Relaxed crystal structures

Gd7HfV7SiO32 (Fmm2), relaxed in HSE06:
{"group": "Fmm2", "cell": {"a": 14.285, "b": 14.282, "c": 12.55}, "sites": [["Hf", "4a", 0, 0, 0.0087], ["Gd", "4a", 0, 0, 0.4948], ["Gd", "8b", 0.25, 0.25, 0.251], ["Gd", "8c", 0, 0.2549, 0.871], ["Gd", "8d", 0.244, 0, 0.1302], ["Si", "4a", 0, 0, 0.2473], ["V", "4a", 0, 0, 0.7554], ["V", "8b", 0.25, 0.25, 0.001], ["V", "8c", 0, 0.2449, 0.1223], ["V", "8d", 0.2427, 0, 0.8797], ["O", "8c", 0, 0.1496, 0.0398], ["O", "8d", 0.1466, 0, 0.9628], ["O", "8c", 0, 0.0896, 0.8454], ["O", "8d", 0.0842, 0, 0.1573], ["O", "8c", 0, 0.163, 0.5373], ["O", "8d", 0.1666, 0, 0.4654], ["O", "8c", 0, 0.0875, 0.3307], ["O", "8d", 0.0912, 0, 0.6692], ["O", "16e", 0.248, 0.4092, 0.2938], ["O", "16e", 0.4091, 0.2513, 0.2079], ["O", "16e", 0.2512, 0.3412, 0.087], ["O", "16e", 0.3412, 0.2506, 0.415]]}

Gd7AlTaV7O32 (Fmm2), relaxed in HSE06:
{"group": "Fmm2", "cell": {"a": 14.254, "b": 14.279, "c": 12.581}, "sites": [["Ta", "4a", 0, 0, 0.0108], ["Gd", "4a", 0, 0, 0.4923], ["Gd", "8b", 0.25, 0.25, 0.251], ["Gd", "8c", 0, 0.257, 0.872], ["Gd", "8d", 0.244, 0, 0.1283], ["Al", "4a", 0, 0, 0.2478], ["V", "4a", 0, 0, 0.757], ["V", "8b", 0.25, 0.25, 0.001], ["V", "8c", 0, 0.2399, 0.1231], ["V", "8d", 0.2402, 0, 0.8779], ["O", "8c", 0, 0.1436, 0.0385], ["O", "8d", 0.1409, 0, 0.9574], ["O", "8c", 0, 0.0886, 0.8485], ["O", "8d", 0.0837, 0, 0.1415], ["O", "8c", 0, 0.167, 0.5417], ["O", "8d", 0.1703, 0, 0.4653], ["O", "8c", 0, 0.0908, 0.3405], ["O", "8d", 0.0916, 0, 0.6712], ["O", "16e", 0.2489, 0.4094, 0.2926], ["O", "16e", 0.4089, 0.2553, 0.208], ["O", "16e", 0.2501, 0.3413, 0.0869], ["O", "16e", 0.341, 0.2489, 0.415]]}

Gd7TiV7SiO32 (Fmm2), relaxed in HSE06:
{"group": "Fmm2", "cell": {"a": 14.14, "b": 14.189, "c": 12.694}, "sites": [["Ti", "4a", 0, 0, 0.0402], ["Gd", "4a", 0, 0, 0.4952], ["Gd", "8b", 0.25, 0.25, 0.2515], ["Gd", "8c", 0, 0.2501, 0.8684], ["Gd", "8d", 0.247, 0, 0.131], ["Si", "4a", 0, 0, 0.2575], ["V", "4a", 0, 0, 0.7402], ["V", "8b", 0.25, 0.25, 0.0012], ["V", "8c", 0, 0.2374, 0.1207], ["V", "8d", 0.2275, 0, 0.8816], ["O", "8c", 0, 0.1392, 0.038], ["O", "8d", 0.1315, 0, 0.9691], ["O", "8c", 0, 0.0963, 0.8151], ["O", "8d", 0.0833, 0, 0.1661], ["O", "8c", 0, 0.1703, 0.5378], ["O", "8d", 0.1774, 0, 0.4603], ["O", "8c", 0, 0.0886, 0.3369], ["O", "8d", 0.0918, 0, 0.651], ["O", "16e", 0.2359, 0.4093, 0.2952], ["O", "16e", 0.4083, 0.26, 0.2054], ["O", "16e", 0.2518, 0.3415, 0.0868], ["O", "16e", 0.3416, 0.2514, 0.4153]]}

Gd7AlV8O32 (Fmm2), relaxed in HSE06:
{"group": "Fmm2", "cell": {"a": 14.149, "b": 14.192, "c": 12.731}, "sites": [["Al", "4a", 0, 0, 0.0334], ["Gd", "4a", 0, 0, 0.499], ["Gd", "8b", 0.25, 0.25, 0.2512], ["Gd", "8c", 0, 0.2442, 0.8712], ["Gd", "8d", 0.2493, 0, 0.1293], ["V", "4a", 0, 0, 0.2553], ["V", "4a", 0, 0, 0.7396], ["V", "8b", 0.25, 0.25, 0.001], ["V", "8c", 0, 0.2326, 0.1216], ["V", "8d", 0.2253, 0, 0.8805], ["O", "8c", 0, 0.1343, 0.0401], ["O", "8d", 0.1288, 0, 0.9643], ["O", "8c", 0, 0.096, 0.8136], ["O", "8d", 0.0891, 0, 0.1664], ["O", "8c", 0, 0.1743, 0.539], ["O", "8d", 0.1785, 0, 0.4593], ["O", "8c", 0, 0.0907, 0.3412], ["O", "8d", 0.0908, 0, 0.6497], ["O", "16e", 0.2335, 0.4092, 0.2938], ["O", "16e", 0.4087, 0.2632, 0.2071], ["O", "16e", 0.251, 0.3414, 0.0863], ["O", "16e", 0.3416, 0.2511, 0.4153]]}

Gd7GaNbV7O32 (Cm), relaxed in HSE06:
{"group": "Cm", "cell": {"a": 14.326, "b": 14.256, "c": 9.489, "beta": 138.16}, "sites": [["Nb", "2a", 0.0241, 0, 0.0314], ["Gd", "2a", 0.498, 0, 0.9943], ["Gd", "4b", 0.501, 0.2503, 0.5021], ["Gd", "2a", 0.1285, 0, 0.7464], ["Gd", "2a", 0.6175, 0, 0.7468], ["Gd", "4b", 0.1266, 0.2463, 0.2532], ["Ga", "2a", 0.2551, 0, 0.5065], ["V", "2a", 0.7501, 0, 0.5029], ["V", "4b", 0.2516, 0.2497, 0.0019], ["V", "2a", 0.3669, 0, 0.2507], ["V", "2a", 0.8897, 0, 0.245], ["V", "4b", 0.8755, 0.2395, 0.7538], ["O", "2a", 0.1857, 0, 0.074], ["O", "2a", 0.8961, 0, 0.0665], ["O", "4b", 0.9534, 0.1413, 0.9146], ["O", "2a", 0.9343, 0, 0.7181], ["O", "2a", 0.7068, 0, 0.6212], ["O", "4b", 0.1462, 0.0849, 0.2801], ["O", "2a", 0.7194, 0, 0.091], ["O", "2a", 0.3799, 0, 0.0898], ["O", "4b", 0.463, 0.1706, 0.9266], ["O", "2a", 0.4434, 0, 0.7003], ["O", "2a", 0.2554, 0, 0.6972], ["O", "4b", 0.6726, 0.0915, 0.3308], ["O", "4b", 0.7004, 0.2485, 0.5816], ["O", "4b", 0.8826, 0.2462, 0.5846], ["O", "4b", 0.469, 0.4094, 0.4166], ["O", "4b", 0.9479, 0.4081, 0.4166], ["O", "4b", 0.4272, 0.2484, 0.1722], ["O", "4b", 0.746, 0.2486, 0.1737], ["O", "4b", 0.663, 0.3414, 0.8302], ["O", "4b", 0.1678, 0.3404, 0.8302]]}

Gd7TaV7O29(BO3) (Cm), relaxed in HSE06:
{"group": "Cm", "cell": {"a": 14.352, "b": 14.19, "c": 9.498, "beta": 138.48}, "sites": [["Ta", "2a", 0.0048, 0, 0.0233], ["Gd", "2a", 0.4967, 0, 0.0069], ["Gd", "4b", 0.4988, 0.2406, 0.4928], ["Gd", "2a", 0.1371, 0, 0.7749], ["Gd", "2a", 0.6302, 0, 0.7422], ["Gd", "4b", 0.126, 0.25, 0.2509], ["V", "2a", 0.2496, 0, 0.4988], ["V", "2a", 0.755, 0, 0.4944], ["V", "4b", 0.2498, 0.2498, -0.0017], ["B", "2a", 0.4434, 0, 0.3028], ["V", "2a", 0.8792, 0, 0.2555], ["V", "4b", 0.877, 0.2413, 0.7539], ["O", "2a", 0.1161, 0, -0.0006], ["O", "2a", 0.8869, 0, 0.0806], ["O", "4b", 0.9593, 0.1466, 0.9278], ["O", "2a", 0.9027, 0, 0.5798], ["O", "2a", 0.7992, 0, 0.7253], ["O", "4b", 0.1498, 0.0868, 0.3071], ["O", "2a", 0.7019, 0, 0.0833], ["O", "2a", 0.3814, 0, 0.1009], ["O", "4b", 0.4617, 0.1651, 0.9199], ["O", "2a", 0.42, 0, 0.6552], ["O", "2a", 0.2499, 0, 0.6762], ["O", "4b", 0.6562, 0.0915, 0.3234], ["O", "4b", 0.7022, 0.2478, 0.5821], ["O", "4b", 0.8821, 0.2447, 0.5825], ["O", "4b", 0.4674, 0.406, 0.4166], ["O", "4b", 0.9835, 0.4184, 0.4192], ["O", "4b", 0.4248, 0.2512, 0.1646], ["O", "4b", 0.7461, 0.2557, 0.1731], ["O", "4b", 0.6644, 0.3393, 0.8235], ["O", "4b", 0.1616, 0.3424, 0.8277]]}

Gd7AlNbV7O32 (Cm), relaxed in HSE06:
{"group": "Cm", "cell": {"a": 14.29, "b": 14.219, "c": 9.482, "beta": 138.13}, "sites": [["Nb", "2a", 0.0219, 0, 0.0137], ["Gd", "2a", 0.4885, 0, 0.0013], ["Gd", "4b", 0.4982, 0.2426, 0.4969], ["Gd", "2a", 0.122, 0, 0.7449], ["Gd", "2a", 0.6104, 0, 0.726], ["Gd", "4b", 0.1269, 0.2498, 0.2544], ["V", "2a", 0.2498, 0, 0.4942], ["V", "2a", 0.7509, 0, 0.501], ["V", "4b", 0.2502, 0.2492, 0.0001], ["Al", "2a", 0.3711, 0, 0.2489], ["V", "2a", 0.8885, 0, 0.2412], ["V", "4b", 0.8767, 0.2378, 0.755], ["O", "2a", 0.1817, 0, 0.0847], ["O", "2a", 0.9137, 0, 0.0833], ["O", "4b", 0.9618, 0.1387, 0.9222], ["O", "2a", 0.9352, 0, 0.7071], ["O", "2a", 0.7266, 0, 0.644], ["O", "4b", 0.1621, 0.0886, 0.311], ["O", "2a", 0.7156, 0, 0.0781], ["O", "2a", 0.3593, 0, 0.0515], ["O", "4b", 0.4592, 0.1693, 0.9208], ["O", "2a", 0.4254, 0, 0.6806], ["O", "2a", 0.2342, 0, 0.6519], ["O", "4b", 0.666, 0.0905, 0.3258], ["O", "4b", 0.7027, 0.244, 0.5848], ["O", "4b", 0.8815, 0.2439, 0.5845], ["O", "4b", 0.4647, 0.4092, 0.4122], ["O", "4b", 0.9566, 0.4073, 0.4271], ["O", "4b", 0.4266, 0.2479, 0.1685], ["O", "4b", 0.7428, 0.2494, 0.1707], ["O", "4b", 0.6591, 0.3407, 0.8255], ["O", "4b", 0.1702, 0.3417, 0.8352]]}

Gd7HfV7SiO32 (I222), relaxed in HSE06:
{"group": "I222", "cell": {"a": 10.097, "b": 10.092, "c": 12.553}, "sites": [["Hf", "2a", 0, 0, 0], ["Gd", "2c", 0, 0, 0.5], ["Gd", "4j", 0, 0.5, 0.2554], ["Gd", "8k", 0.255, 0.2429, 0.8767], ["Si", "2b", 0.5, 0, 0], ["V", "2d", 0, 0.5, 0], ["V", "4i", 0, 0, 0.246], ["V", "8k", 0.243, 0.2444, 0.1246], ["O", "8k", 0.1466, 0.1469, 0.0414], ["O", "8k", 0.0888, 0.0875, 0.8455], ["O", "8k", 0.1638, 0.1633, 0.5399], ["O", "8k", 0.0892, 0.0909, 0.3328], ["O", "8k", 0.6563, 0.1606, 0.2904], ["O", "8k", 0.6639, 0.8403, 0.2111], ["O", "8k", 0.5886, 0.088, 0.0833], ["O", "8k", 0.5921, 0.9073, 0.4148]]}

Gd7HfV7SiO32 (Cm), relaxed in HSE06:
{"group": "Cm", "cell": {"a": 14.269, "b": 14.276, "c": 9.498, "beta": 138.6}, "sites": [["Hf", "2a", 0.0127, 0, 0.0082], ["Gd", "2a", 0.4969, 0, 0.006], ["Gd", "4b", 0.4965, 0.2438, 0.4916], ["Gd", "2a", 0.1267, 0, 0.7534], ["Gd", "2a", 0.6176, 0, 0.7331], ["Gd", "4b", 0.1269, 0.249, 0.2522], ["V", "2a", 0.2486, 0, 0.4951], ["V", "2a", 0.7566, 0, 0.5102], ["V", "4b", 0.2483, 0.2507, -0.0052], ["Si", "2a", 0.3676, 0, 0.2453], ["V", "2a", 0.8807, 0, 0.2441], ["V", "4b", 0.8775, 0.2434, 0.7534], ["O", "2a", 0.1947, 0, 0.0856], ["O", "2a", 0.8993, 0, 0.0835], ["O", "4b", 0.9625, 0.1473, 0.9203], ["O", "2a", 0.9371, 0, 0.6956], ["O", "2a", 0.7567, 0, 0.6872], ["O", "4b", 0.1592, 0.0886, 0.3123], ["O", "2a", 0.7034, 0, 0.0746], ["O", "2a", 0.3704, 0, 0.0759], ["O", "4b", 0.4612, 0.1644, 0.9232], ["O", "2a", 0.4247, 0, 0.6723], ["O", "2a", 0.2419, 0, 0.6646], ["O", "4b", 0.6693, 0.0905, 0.3362], ["O", "4b", 0.7012, 0.2467, 0.5815], ["O", "4b", 0.8817, 0.2488, 0.5814], ["O", "4b", 0.4611, 0.4088, 0.415], ["O", "4b", 0.9523, 0.412, 0.4107], ["O", "4b", 0.426, 0.2501, 0.1665], ["O", "4b", 0.742, 0.2492, 0.1663], ["O", "4b", 0.6609, 0.3393, 0.8221], ["O", "4b", 0.1643, 0.3425, 0.8249]]}

Gd7HfV7SiO32 (Fmm2), relaxed in HSE06:
{"group": "Fmm2", "cell": {"a": 14.623, "b": 14.382, "c": 12.475}, "sites": [["V", "4a", 0, 0, 0.02], ["Gd", "4a", 0, 0, 0.536], ["Gd", "8b", 0.25, 0.25, 0.2699], ["Gd", "8c", 0, 0.2482, 0.9023], ["Gd", "8d", 0.2624, 0, 0.1426], ["Hf", "4a", 0, 0, 0.2556], ["Si", "4a", 0, 0, 0.7943], ["V", "8b", 0.25, 0.25, 0.0196], ["V", "8c", 0, 0.251, 0.1521], ["V", "8d", 0.2706, 0, 0.8887], ["O", "8c", 0, 0.1557, 0.0731], ["O", "8d", 0.177, 0, 0.9576], ["O", "8c", 0, 0.0791, 0.8945], ["O", "8d", 0.0831, 0, 0.1173], ["O", "8c", 0, 0.1611, 0.5615], ["O", "8d", 0.1481, 0, 0.4891], ["O", "8c", 0, 0.0972, 0.3553], ["O", "8d", 0.0868, 0, 0.713], ["O", "16e", 0.2753, 0.4095, 0.2996], ["O", "16e", 0.4101, 0.2432, 0.2371], ["O", "16e", 0.2439, 0.3409, 0.1056], ["O", "16e", 0.3396, 0.2435, 0.4347]]}
